Relaxed surfaces of ZnGaON (Pmc21)

Miller indices refer to the conventional cell with roughly a = 3.3 Å, b = 5.6 Å, c = 5.3 Å. A slab's termination, or an adsorbate's site, needn't be the most stable one. Unless it was free, the lattice is the bulk crystal's, which may come from another functional.

A (010) slab (6 Ga, 6 N, 6 O and 6 Zn atoms), relaxed in r2SCAN:
24
Lattice="3.2269 0 0 0 5.2294 0 0 0 28.6229" pbc="T T F"
O 0 4.68 7.04
Zn 0 2.758 7.207
Ga 1.613 0.066 7.87
N 1.613 1.961 7.865
Ga 1.613 2.7 9.644
N 1.613 4.585 9.663
O 0 2.077 10.546
Zn 0 5.212 10.554
Zn 0 2.61 12.523
O 0 4.692 12.539
N 1.613 1.96 13.41
Ga 1.613 0.074 13.465
Ga 1.613 2.689 15.158
N 1.613 4.575 15.213
O 0 2.077 16.084
Zn 0 5.225 16.1
Zn 0 2.597 18.069
O 0 4.692 18.077
Ga 1.613 0.085 18.979
N 1.613 1.971 18.96
Ga 1.613 2.681 20.753
N 1.613 4.576 20.758
Zn 0 0.143 21.416
O 0 2.066 21.583
